Relaxed structures from a DFT study of Se on Si's site at the single Shockley stacking fault (4,2) on (0001) in SiC (P63mc)

They can include metastable forms and reference structures, such as a clean host or a free molecule. Learned potentials proposed many of the starting structures, and made any amorphous part.

A guest at one site (C144SeSi143), relaxed in r2SCAN:
288
Lattice="9.2357 -5.3322 0 0 10.6644 0 -1.5393 -0.8887 30.214" pbc="T T T"
Si 4.618 -2.667 -0.003
Si 7.697 -2.667 -0.003
Si 0.001 0 -0.002
Si 3.079 0 -0.002
Si 6.158 0 -0.003
Si 1.54 2.666 -0.002
Si 4.618 2.666 -0.002
Si 7.697 2.666 -0.003
Si 0.001 5.332 -0.003
Si 3.079 5.332 -0.002
Si 6.158 5.332 -0.003
Si 1.54 7.998 -0.003
C 4.618 -2.667 1.889
C 7.697 -2.667 1.89
C 0.001 -0.001 1.89
C 3.079 -0.001 1.89
C 6.158 -0.001 1.89
C 1.54 2.666 1.89
C 4.618 2.665 1.89
C 7.697 2.666 1.889
C 0.001 5.331 1.89
C 3.079 5.332 1.89
C 6.158 5.331 1.89
C 1.54 7.998 1.89
Si 6.158 -3.555 2.513
Si 1.54 -0.889 2.515
Si 4.619 -0.89 2.514
Si 7.697 -0.889 2.515
Si 0.001 1.777 2.515
Si 3.079 1.777 2.515
Si 6.158 1.777 2.514
Si 1.54 4.443 2.515
Si 4.619 4.443 2.515
Si 7.697 4.443 2.514
Si 0.001 7.109 2.513
Si 3.079 7.109 2.514
C 6.158 -3.555 4.4
C 1.54 -0.89 4.402
C 4.619 -0.89 4.401
C 7.697 -0.89 4.402
C 0.001 1.777 4.402
C 3.08 1.777 4.402
C 6.159 1.777 4.401
C 1.54 4.443 4.402
C 4.619 4.443 4.402
C 7.697 4.443 4.401
C 0.001 7.109 4.4
C 3.079 7.109 4.401
Si 7.696 -4.444 5.026
Si 3.08 -1.779 5.028
Si 6.158 -1.779 5.028
Si 1.54 0.888 5.028
Si 4.62 0.887 5.026
Si 7.698 0.888 5.028
Si 0.001 3.554 5.029
Si 3.08 3.554 5.028
Si 6.159 3.554 5.028
Si 1.539 6.221 5.026
Si 4.619 6.221 5.027
Si 0.001 8.885 5.027
C 7.694 -4.444 6.913
C 3.08 -1.779 6.915
C 6.158 -1.78 6.914
C 1.54 0.886 6.917
C 4.622 0.886 6.911
C 7.699 0.888 6.914
C 0.001 3.554 6.917
C 3.081 3.555 6.917
C 6.159 3.554 6.915
C 1.539 6.222 6.913
C 4.619 6.221 6.914
C 0 8.885 6.914
Si 4.62 -2.666 7.549
Si 7.696 -2.668 7.548
Si -0.005 -0.003 7.54
Si 3.086 -0.002 7.544
Si 6.161 -0.003 7.547
Si 1.54 2.665 7.543
Si 4.623 2.661 7.544
Si 7.697 2.664 7.549
Si 0.001 5.333 7.548
Si 3.078 5.338 7.54
Si 6.157 5.331 7.548
Si 1.54 7.999 7.548
C 4.62 -2.665 9.442
C 7.696 -2.669 9.44
C -0.011 -0.005 9.432
C 3.087 -0.003 9.436
C 6.162 -0.003 9.432
C 1.543 2.664 9.444
C 4.624 2.66 9.436
C 7.696 2.664 9.442
C 0.002 5.333 9.44
C 3.076 5.344 9.432
C 6.155 5.331 9.442
C 1.539 8.001 9.441
Si 1.54 0.87 10.016
Si 3.095 3.563 10.016
Si 7.69 -4.443 10.07
Si 3.08 -1.777 10.069
Si 6.159 -1.775 10.071
Si 4.624 0.885 10.088
Si 7.695 0.885 10.071
Si -0.005 3.557 10.065
Si 6.157 3.552 10.069
Si 1.536 6.225 10.07
Si 4.619 6.224 10.067
Si -0.002 8.884 10.067
C 1.423 0.793 11.889
C 4.676 0.854 11.936
C -0.011 3.561 11.947
C 3.103 3.703 11.889
C 7.677 -4.447 11.959
C 3.085 -1.782 11.957
C 6.158 -1.785 11.959
C 7.703 0.891 11.959
C 6.164 3.55 11.957
C 1.532 6.239 11.959
C 4.617 6.231 11.957
C -0.01 8.882 11.958
Si 6.152 -3.549 12.587
Si 1.541 -0.942 12.585
Si 4.621 -0.873 12.579
Si 7.687 -0.884 12.58
Si -0.036 1.793 12.597
Si 6.145 1.766 12.579
Si 7.696 4.442 12.588
Si 1.507 4.466 12.597
Si 4.664 4.468 12.586
Si -0.008 7.11 12.587
Si 3.079 7.11 12.588
Se 2.669 2.014 12.757
C 6.156 -3.558 14.478
C 1.545 -0.889 14.475
C 4.625 -0.897 14.476
C 7.699 -0.891 14.476
C -0.011 1.768 14.486
C 6.167 1.775 14.476
C 4.62 4.438 14.475
C 7.699 4.441 14.477
C 1.542 4.457 14.486
C 0.002 7.111 14.478
C 3.082 7.108 14.477
C 3.107 1.76 14.643
Si 4.621 -2.671 15.102
Si 7.69 -2.668 15.11
Si -0.003 -0.003 15.109
Si 3.097 -0.046 15.131
Si 6.158 -0.001 15.103
Si 1.51 2.683 15.118
Si 4.667 2.672 15.131
Si 7.702 2.665 15.102
Si -0.002 5.338 15.11
Si 3.079 5.336 15.109
Si 6.164 5.333 15.106
Si 1.541 7.991 15.106
C 4.617 -2.668 16.994
C 7.694 -2.664 16.997
C 0.001 -0.002 16.995
C 3.076 -0.007 17.009
C 6.156 0 16.994
C 1.528 2.672 17.009
C 4.622 2.671 17.009
C 7.697 2.667 16.994
C -0.003 5.333 16.997
C 3.081 5.331 16.995
C 6.159 5.332 16.994
C 1.54 7.996 16.994
Si 7.697 -4.442 17.626
Si 3.078 -1.785 17.634
Si 6.155 -1.777 17.627
Si 1.536 0.89 17.63
Si 4.619 0.887 17.629
Si 7.695 0.89 17.627
Si -0.006 3.558 17.636
Si 3.075 3.557 17.63
Si 6.163 3.559 17.634
Si 1.538 6.219 17.626
Si 4.619 6.22 17.627
Si 0.001 8.886 17.627
C 7.697 -4.443 19.52
C 3.079 -1.781 19.524
C 6.156 -1.777 19.521
C 1.539 0.888 19.522
C 4.618 0.888 19.521
C 7.695 0.889 19.521
C -0.003 3.556 19.526
C 3.078 3.555 19.522
C 6.16 3.556 19.524
C 1.539 6.22 19.52
C 4.619 6.22 19.52
C 0.001 8.886 19.52
Si 4.618 -2.667 20.147
Si 7.695 -2.666 20.146
Si 0 -0.001 20.145
Si 3.078 -0.001 20.146
Si 6.157 0 20.145
Si 1.538 2.666 20.146
Si 4.618 2.666 20.146
Si 7.697 2.666 20.147
Si -0.001 5.333 20.147
Si 3.079 5.332 20.145
Si 6.158 5.333 20.146
Si 1.539 7.997 20.146
C 4.618 -2.667 22.033
C 7.696 -2.667 22.033
C 0 0 22.032
C 3.079 0 22.032
C 6.157 0 22.032
C 1.539 2.666 22.033
C 4.618 2.666 22.032
C 7.697 2.666 22.033
C 0 5.333 22.033
C 3.078 5.332 22.032
C 6.157 5.332 22.033
C 1.539 7.998 22.033
Si 6.157 -3.555 22.665
Si 1.539 -0.889 22.663
Si 4.618 -0.889 22.663
Si 7.696 -0.889 22.664
Si 0 1.777 22.663
Si 3.078 1.777 22.663
Si 6.157 1.777 22.663
Si 1.539 4.443 22.663
Si 4.618 4.443 22.663
Si 7.696 4.443 22.664
Si 0 7.109 22.665
Si 3.079 7.109 22.664
C 6.157 -3.555 24.557
C 1.539 -0.889 24.556
C 4.618 -0.889 24.556
C 7.696 -0.889 24.556
C 0 1.777 24.556
C 3.079 1.777 24.556
C 6.157 1.777 24.556
C 1.539 4.443 24.556
C 4.618 4.443 24.556
C 7.696 4.443 24.556
C 0 7.109 24.557
C 3.079 7.109 24.556
Si 4.618 -2.666 25.181
Si 7.697 -2.666 25.181
Si 0 0 25.18
Si 3.079 0 25.18
Si 6.157 0 25.18
Si 1.539 2.666 25.18
Si 4.618 2.666 25.18
Si 7.696 2.666 25.181
Si 0 5.332 25.181
Si 3.079 5.332 25.18
Si 6.157 5.332 25.181
Si 1.539 7.998 25.181
C 4.618 -2.666 27.068
C 7.697 -2.666 27.068
C 0 0 27.068
C 3.079 0 27.067
C 6.157 0 27.068
C 1.54 2.666 27.067
C 4.618 2.666 27.068
C 7.697 2.666 27.068
C 0 5.332 27.068
C 3.079 5.332 27.068
C 6.157 5.332 27.068
C 1.54 7.998 27.068
Si 7.697 -4.444 27.694
Si 3.079 -1.778 27.694
Si 6.157 -1.778 27.694
Si 1.54 0.888 27.694
Si 4.618 0.888 27.694
Si 7.697 0.888 27.694
Si 0 3.554 27.694
Si 3.079 3.554 27.694
Si 6.157 3.554 27.694
Si 1.54 6.22 27.694
Si 4.618 6.221 27.694
Si 0 8.887 27.694
C 7.697 -4.444 29.581
C 3.079 -1.778 29.581
C 6.158 -1.778 29.581
C 1.54 0.888 29.581
C 4.618 0.888 29.581
C 7.697 0.888 29.581
C 0.001 3.554 29.581
C 3.079 3.554 29.581
C 6.158 3.554 29.581
C 1.54 6.22 29.58
C 4.618 6.22 29.581
C 0 8.887 29.581

A guest at one site (C144SeSi143), relaxed in r2SCAN:
288
Lattice="9.2357 -5.3322 0 0 10.6644 0 -1.5393 -0.8887 30.214" pbc="T T T"
Si 4.618 -2.659 0.004
Si 7.697 -2.659 0.004
Si 0.001 0.007 0.004
Si 3.079 0.007 0.004
Si 6.157 0.007 0.005
Si 1.54 2.673 0.004
Si 4.618 2.674 0.004
Si 7.697 2.673 0.004
Si 0 5.34 0.005
Si 3.08 5.34 0.005
Si 6.159 5.34 0.005
Si 1.54 8.005 0.003
C 4.618 -2.661 1.896
C 7.697 -2.661 1.896
C 0.001 0.005 1.895
C 3.079 0.005 1.896
C 6.157 0.005 1.896
C 1.54 2.671 1.896
C 4.618 2.671 1.896
C 7.697 2.671 1.896
C 0 5.337 1.896
C 3.079 5.337 1.896
C 6.158 5.337 1.896
C 1.54 8.003 1.895
Si 6.158 -3.55 2.521
Si 1.54 -0.884 2.521
Si 4.618 -0.884 2.521
Si 7.697 -0.884 2.521
Si 0.001 1.782 2.521
Si 3.079 1.782 2.521
Si 6.158 1.782 2.521
Si 1.54 4.448 2.521
Si 4.619 4.448 2.521
Si 7.697 4.448 2.521
Si 0.001 7.114 2.521
Si 3.079 7.114 2.521
C 6.158 -3.553 4.407
C 1.54 -0.887 4.407
C 4.618 -0.887 4.407
C 7.697 -0.887 4.407
C 0.001 1.779 4.407
C 3.079 1.779 4.407
C 6.158 1.779 4.407
C 1.54 4.445 4.407
C 4.618 4.445 4.407
C 7.697 4.445 4.407
C 0.001 7.112 4.407
C 3.079 7.112 4.407
Si 7.697 -4.442 5.034
Si 3.079 -1.776 5.034
Si 6.158 -1.776 5.035
Si 1.54 0.89 5.034
Si 4.618 0.89 5.034
Si 7.697 0.89 5.034
Si 0 3.556 5.034
Si 3.079 3.556 5.034
Si 6.158 3.556 5.034
Si 1.54 6.222 5.034
Si 4.618 6.222 5.034
Si 0.001 8.889 5.034
C 7.697 -4.444 6.92
C 3.079 -1.778 6.92
C 6.158 -1.778 6.92
C 1.54 0.888 6.92
C 4.618 0.888 6.92
C 7.697 0.888 6.92
C 0 3.554 6.92
C 3.079 3.554 6.92
C 6.158 3.554 6.92
C 1.54 6.22 6.92
C 4.619 6.22 6.92
C 0.001 8.886 6.92
Si 4.618 -2.667 7.552
Si 7.697 -2.667 7.553
Si 0 -0.001 7.552
Si 3.078 -0.001 7.552
Si 6.157 -0.001 7.552
Si 1.54 2.665 7.553
Si 4.618 2.665 7.552
Si 7.697 2.665 7.552
Si 0 5.33 7.552
Si 3.079 5.331 7.552
Si 6.158 5.331 7.552
Si 1.54 7.997 7.552
C 4.618 -2.67 9.444
C 7.697 -2.67 9.445
C 0 -0.003 9.444
C 3.078 -0.004 9.443
C 6.157 -0.004 9.444
C 1.54 2.663 9.445
C 4.618 2.662 9.444
C 7.697 2.662 9.444
C 0 5.328 9.444
C 3.08 5.328 9.444
C 6.159 5.328 9.443
C 1.54 7.994 9.444
Si 7.697 -4.447 10.07
Si 3.078 -1.781 10.069
Si 6.157 -1.781 10.07
Si 1.539 0.885 10.07
Si 4.617 0.884 10.068
Si 7.697 0.884 10.068
Si 0 3.55 10.071
Si 3.079 3.551 10.07
Si 6.158 3.551 10.069
Si 1.54 6.216 10.068
Si 4.62 6.216 10.068
Si 0 8.883 10.069
C 7.697 -4.449 11.957
C 3.078 -1.784 11.956
C 6.157 -1.783 11.957
C 1.539 0.883 11.957
C 4.615 0.881 11.952
C 7.696 0.881 11.953
C 0 3.548 11.959
C 3.079 3.549 11.957
C 6.159 3.548 11.956
C 1.54 6.214 11.953
C 4.622 6.213 11.952
C 0 8.881 11.955
Si 6.158 -3.561 12.583
Si 1.538 -0.894 12.584
Si 4.616 -0.896 12.583
Si 7.697 -0.895 12.584
Si 0 1.769 12.588
Si 3.078 1.771 12.583
Si 6.154 1.767 12.577
Si 1.54 4.438 12.584
Si 4.62 4.436 12.583
Si 7.699 4.438 12.584
Si 0 7.102 12.58
Si 3.083 7.1 12.577
C 6.16 -3.563 14.472
C 1.539 -0.897 14.472
C 4.616 -0.899 14.471
C 7.697 -0.895 14.472
C 0 1.766 14.478
C 3.077 1.769 14.472
C 6.149 1.762 14.458
C 1.54 4.437 14.472
C 4.621 4.433 14.471
C 7.698 4.435 14.472
C 0 7.101 14.464
C 3.087 7.094 14.458
Si 4.618 -2.677 15.096
Si 7.698 -2.671 15.097
Si 0 -0.014 15.109
Si 3.077 -0.01 15.097
Si 6.155 -0.01 15.097
Si 1.538 2.661 15.097
Si 4.619 2.655 15.096
Si 7.684 2.65 15.081
Si 0 5.327 15.1
Si 3.082 5.322 15.097
Si 6.159 5.322 15.097
Si 1.552 7.983 15.081
C 7.669 2.642 16.946
C 1.568 7.974 16.946
C 4.62 -2.677 16.987
C 7.698 -2.669 16.987
C 0 -0.031 17.023
C 3.079 -0.007 16.989
C 6.154 -0.014 16.984
C 1.539 2.663 16.987
C 4.617 2.655 16.987
C 0 5.328 16.99
C 3.083 5.319 16.984
C 6.158 5.325 16.988
Si 7.693 -4.446 17.595
Si 3.074 -1.79 17.606
Si 6.152 -1.786 17.617
Si 1.543 0.886 17.595
Si 4.62 0.879 17.615
Si 7.694 0.881 17.622
Si 3.084 3.546 17.617
Si 6.163 3.542 17.606
Si 0.001 3.553 17.616
Si 1.543 6.213 17.622
Si 4.617 6.211 17.615
Si 0.001 8.784 17.59
C 0.001 8.444 19.342
C 7.615 -4.351 19.504
C 3.067 -1.789 19.507
C 6.132 -1.783 19.516
C 7.651 0.816 19.518
C 4.614 0.88 19.514
C 1.62 0.98 19.504
C 3.105 3.548 19.516
C 6.169 3.543 19.507
C 0 3.554 19.516
C 1.585 6.148 19.518
C 4.622 6.212 19.514
Si 4.61 -2.676 20.137
Si 3.1 -0.019 20.145
Si 6.133 -0.027 20.143
Si 7.693 2.589 20.107
Si 4.627 2.656 20.137
Si 0.001 5.332 20.131
Si 3.104 5.305 20.144
Si 6.136 5.314 20.145
Si 1.544 7.921 20.107
Si 7.68 -2.609 20.155
Se -0.001 0.05 20.175
Si 1.556 2.723 20.155
C 4.616 -2.66 22.029
C 7.692 -2.642 22.04
C 3.077 0.008 22.03
C 6.149 0.007 22.035
C 1.544 2.69 22.04
C 4.62 2.672 22.029
C 7.701 2.675 22.016
C 0 5.343 22.029
C 3.087 5.339 22.035
C 6.16 5.34 22.03
C 1.536 8.007 22.016
C 0.001 0.069 22.164
Si 6.156 -3.542 22.666
Si 1.561 -0.892 22.677
Si 4.619 -0.883 22.668
Si 7.692 -0.866 22.669
Si 0.001 1.847 22.707
Si 3.081 1.791 22.666
Si 6.159 1.786 22.66
Si 4.618 4.449 22.668
Si 7.676 4.44 22.677
Si 1.544 4.467 22.669
Si 0.001 7.121 22.657
Si 3.078 7.118 22.66
C 6.159 -3.544 24.56
C 1.54 -0.879 24.563
C 4.617 -0.879 24.56
C 7.695 -0.872 24.562
C 0 1.811 24.585
C 3.078 1.789 24.56
C 6.158 1.789 24.556
C 1.541 4.46 24.562
C 4.62 4.453 24.56
C 7.696 4.453 24.563
C 0.001 7.122 24.555
C 3.079 7.121 24.556
Si 4.617 -2.656 25.185
Si 7.692 -2.646 25.196
Si 0.001 0.018 25.184
Si 3.081 0.012 25.187
Si 6.156 0.013 25.185
Si 1.544 2.687 25.196
Si 4.62 2.676 25.185
Si 7.697 2.673 25.186
Si 0.001 5.346 25.186
Si 3.081 5.346 25.185
Si 6.156 5.344 25.187
Si 1.539 8.006 25.186
C 4.618 -2.656 27.072
C 7.693 -2.654 27.079
C 0.001 0.011 27.071
C 3.079 0.01 27.073
C 6.156 0.011 27.072
C 1.543 2.679 27.079
C 4.619 2.676 27.072
C 7.697 2.675 27.072
C 0.001 5.342 27.073
C 3.08 5.343 27.072
C 6.158 5.342 27.073
C 1.539 8.008 27.072
Si 7.696 -4.433 27.701
Si 3.079 -1.768 27.699
Si 6.155 -1.766 27.702
Si 1.54 0.899 27.701
Si 4.618 0.899 27.7
Si 7.697 0.898 27.7
Si 0.001 3.566 27.702
Si 3.082 3.566 27.702
Si 6.158 3.564 27.699
Si 1.54 6.23 27.7
Si 4.619 6.231 27.7
Si 0.001 8.897 27.699
C 7.697 -4.436 29.586
C 3.079 -1.77 29.585
C 6.156 -1.769 29.588
C 1.54 0.896 29.586
C 4.618 0.896 29.586
C 7.697 0.896 29.586
C 0.001 3.563 29.587
C 3.08 3.563 29.588
C 6.158 3.562 29.585
C 1.54 6.228 29.586
C 4.619 6.229 29.586
C 0.001 8.895 29.585

A guest at one site (C144SeSi143), relaxed in r2SCAN:
288
Lattice="9.2357 -5.3322 0 0 10.6644 0 -1.5393 -0.8887 30.214" pbc="T T T"
Si 7.692 -2.67 0.004
Si 3.074 -0.003 0.004
Si 6.153 -0.003 0.004
Si 9.231 -0.004 0.005
Si 1.535 2.663 0.004
Si 4.614 2.663 0.003
Si 7.692 2.662 0.005
Si 3.074 5.329 0.004
Si 6.152 5.329 0.005
Si 9.231 5.329 0.004
Si 1.535 7.995 0.004
Si 4.613 7.996 0.005
C 4.615 -2.668 1.896
C 7.694 -2.668 1.896
C -0.002 -0.002 1.896
C 3.076 -0.002 1.896
C 6.155 -0.002 1.896
C 1.537 2.664 1.896
C 4.616 2.664 1.895
C 7.694 2.664 1.896
C -0.002 5.33 1.896
C 3.076 5.33 1.896
C 6.155 5.33 1.896
C 1.537 7.996 1.896
Si 6.155 -3.557 2.521
Si 1.537 -0.891 2.521
Si 4.616 -0.89 2.521
Si 7.694 -0.891 2.521
Si -0.002 1.775 2.521
Si 3.077 1.775 2.521
Si 6.155 1.775 2.521
Si 1.538 4.441 2.521
Si 4.616 4.442 2.521
Si 7.694 4.442 2.521
Si -0.002 7.107 2.521
Si 3.077 7.108 2.521
C 6.157 -3.556 4.407
C 1.539 -0.889 4.407
C 4.618 -0.889 4.407
C 7.696 -0.889 4.407
C 0 1.777 4.407
C 3.079 1.777 4.407
C 6.157 1.777 4.407
C 1.54 4.443 4.407
C 4.618 4.443 4.407
C 7.697 4.443 4.407
C 0 7.109 4.407
C 3.079 7.109 4.407
Si 7.697 -4.444 5.034
Si 3.079 -1.778 5.034
Si 6.158 -1.778 5.035
Si 1.54 0.888 5.034
Si 4.618 0.888 5.035
Si 7.697 0.888 5.035
Si 0.001 3.554 5.034
Si 3.079 3.554 5.035
Si 6.158 3.554 5.034
Si 1.54 6.22 5.035
Si 4.618 6.22 5.035
Si 0 8.886 5.034
C 7.699 -4.443 6.92
C 3.081 -1.777 6.92
C 6.16 -1.777 6.92
C 1.542 0.889 6.92
C 4.62 0.889 6.92
C 7.699 0.889 6.92
C 0.003 3.555 6.92
C 3.081 3.555 6.92
C 6.16 3.555 6.92
C 1.542 6.222 6.92
C 4.62 6.221 6.92
C 0.002 8.888 6.92
Si 4.621 -2.665 7.552
Si 7.7 -2.666 7.552
Si 0.003 0.001 7.552
Si 3.081 0.001 7.552
Si 6.16 0.001 7.552
Si 1.542 2.667 7.552
Si 4.621 2.667 7.552
Si 7.699 2.667 7.553
Si 0.003 5.333 7.552
Si 3.081 5.333 7.552
Si 6.16 5.333 7.553
Si 1.542 8 7.552
C 4.623 -2.664 9.444
C 7.702 -2.665 9.443
C 0.005 0.002 9.444
C 3.084 0.002 9.444
C 6.163 0.002 9.444
C 1.545 2.668 9.444
C 4.624 2.669 9.444
C 7.701 2.668 9.445
C 0.005 5.334 9.444
C 3.083 5.335 9.444
C 6.162 5.334 9.445
C 1.544 8.002 9.443
Si 7.702 -4.442 10.07
Si 3.083 -1.775 10.069
Si 6.164 -1.776 10.068
Si 1.545 0.891 10.069
Si 4.624 0.891 10.068
Si 7.702 0.891 10.07
Si 0.006 3.556 10.069
Si 3.084 3.557 10.068
Si 6.163 3.557 10.071
Si 1.544 6.225 10.068
Si 4.623 6.223 10.07
Si 0.005 8.889 10.07
C 7.703 -4.441 11.957
C 3.086 -1.773 11.956
C 6.167 -1.776 11.952
C 1.547 0.892 11.955
C 4.626 0.892 11.953
C 7.704 0.892 11.957
C 0.008 3.557 11.956
C 3.086 3.559 11.953
C 6.165 3.559 11.959
C 1.546 6.228 11.952
C 4.625 6.224 11.957
C 0.007 8.891 11.957
Si 6.165 -3.552 12.583
Si 1.545 -0.884 12.584
Si 4.63 -0.887 12.577
Si 7.705 -0.887 12.583
Si 0.008 1.779 12.584
Si 3.087 1.782 12.58
Si 6.164 1.78 12.584
Si 4.624 4.447 12.584
Si 7.705 4.448 12.587
Si 1.548 4.452 12.577
Si 0.007 7.114 12.583
Si 3.086 7.115 12.583
C 6.167 -3.553 14.472
C 1.548 -0.883 14.472
C 4.637 -0.888 14.458
C 7.708 -0.886 14.471
C 0.01 1.781 14.472
C 3.088 1.782 14.464
C 6.164 1.781 14.472
C 4.625 4.447 14.472
C 7.708 4.449 14.478
C 1.55 4.458 14.458
C 0.008 7.116 14.472
C 3.088 7.117 14.471
Si 4.629 -2.66 15.096
Si 7.707 -2.663 15.097
Si 0.014 0.007 15.108
Si 3.1 -0.003 15.081
Si 6.169 0.003 15.097
Si 1.548 2.685 15.081
Si 4.624 2.669 15.1
Si 7.701 2.67 15.097
Si 0.011 5.337 15.096
Si 3.088 5.34 15.097
Si 6.164 5.333 15.097
Si 1.549 8.005 15.097
C 3.115 -0.012 16.946
C 1.548 2.703 16.946
C 4.63 -2.661 16.987
C 7.704 -2.662 16.989
C 0.028 0.015 17.022
C 6.173 0.004 16.984
C 4.624 2.669 16.99
C 7.701 2.669 16.987
C 0.011 5.339 16.987
C 3.09 5.343 16.984
C 6.162 5.333 16.987
C 1.547 8.002 16.989
Si 7.699 -4.439 17.595
Si 3.089 -1.766 17.606
Si 6.167 -1.771 17.615
Si 1.63 0.941 17.59
Si 4.628 0.89 17.622
Si 7.708 0.888 17.617
Si 0.015 3.557 17.606
Si 3.086 3.562 17.622
Si 6.16 3.556 17.616
Si 1.55 6.225 17.615
Si 4.624 6.23 17.617
Si 0.006 8.886 17.595
C 1.926 1.111 19.341
C 7.579 -4.419 19.504
C 3.085 -1.761 19.507
C 6.168 -1.776 19.514
C 4.706 0.886 19.518
C 7.717 0.869 19.516
C 0.018 3.551 19.507
C 3.121 3.631 19.518
C 6.16 3.555 19.516
C 1.547 6.229 19.514
C 4.612 6.247 19.516
C -0.037 8.772 19.504
Si 4.625 -2.653 20.137
Si 7.704 -2.638 20.145
Si 3.149 0.035 20.107
Si 6.195 -0.008 20.144
Si 1.606 2.708 20.107
Si 4.62 2.667 20.132
Si 0.016 5.33 20.137
Si 3.091 5.367 20.144
Si 1.568 7.989 20.145
Se -0.041 -0.025 20.177
Si 7.657 2.624 20.155
Si 6.102 5.318 20.155
C 4.613 -2.667 22.029
C 7.693 -2.672 22.03
C 3.07 -0.001 22.016
C 6.157 -0.011 22.035
C 1.535 2.658 22.016
C 4.61 2.661 22.029
C 7.68 2.65 22.04
C -0.002 5.327 22.029
C 3.07 5.336 22.035
C 6.136 5.324 22.04
C 1.533 7.997 22.03
C -0.059 -0.035 22.165
Si 6.146 -3.559 22.666
Si 1.555 -0.905 22.678
Si 4.611 -0.891 22.659
Si 7.693 -0.891 22.668
Si -0.006 1.798 22.678
Si 3.071 1.772 22.657
Si 6.141 1.762 22.669
Si 1.534 4.438 22.659
Si 4.597 4.436 22.669
Si 7.637 4.409 22.708
Si -0.009 7.101 22.666
Si 3.076 7.107 22.668
C 6.15 -3.561 24.56
C 1.533 -0.894 24.563
C 4.609 -0.894 24.556
C 7.69 -0.895 24.56
C -0.007 1.773 24.563
C 3.07 1.772 24.555
C 6.145 1.768 24.562
C 1.531 4.438 24.556
C 4.604 4.437 24.562
C 7.669 4.427 24.586
C -0.009 7.105 24.56
C 3.071 7.106 24.56
Si 4.61 -2.67 25.185
Si 7.687 -2.67 25.188
Si -0.014 -0.009 25.184
Si 3.074 -0.003 25.186
Si 6.148 -0.008 25.185
Si 1.535 2.662 25.186
Si 4.608 2.659 25.186
Si 7.683 2.652 25.197
Si -0.006 5.326 25.185
Si 3.068 5.327 25.185
Si 6.139 5.326 25.197
Si 1.532 7.991 25.188
C 4.611 -2.67 27.072
C 7.69 -2.671 27.073
C -0.008 -0.005 27.071
C 3.072 -0.004 27.072
C 6.15 -0.006 27.072
C 1.533 2.661 27.072
C 4.611 2.661 27.073
C 7.689 2.657 27.079
C -0.006 5.327 27.072
C 3.071 5.328 27.072
C 6.146 5.329 27.079
C 1.532 7.994 27.073
Si 7.689 -4.448 27.701
Si 3.072 -1.781 27.699
Si 6.15 -1.782 27.7
Si 1.533 0.884 27.699
Si 4.612 0.884 27.7
Si 7.69 0.881 27.703
Si -0.006 3.55 27.699
Si 6.15 3.55 27.702
Si 3.072 3.551 27.7
Si 1.532 6.216 27.7
Si 4.609 6.218 27.703
Si -0.007 8.882 27.701
C 7.692 -4.447 29.586
C 3.074 -1.781 29.586
C 6.153 -1.781 29.586
C 1.535 0.885 29.585
C 4.613 0.885 29.586
C 7.692 0.884 29.588
C -0.004 3.551 29.586
C 3.074 3.552 29.586
C 6.152 3.551 29.587
C 1.534 6.218 29.586
C 4.612 6.218 29.588
C -0.005 8.884 29.586
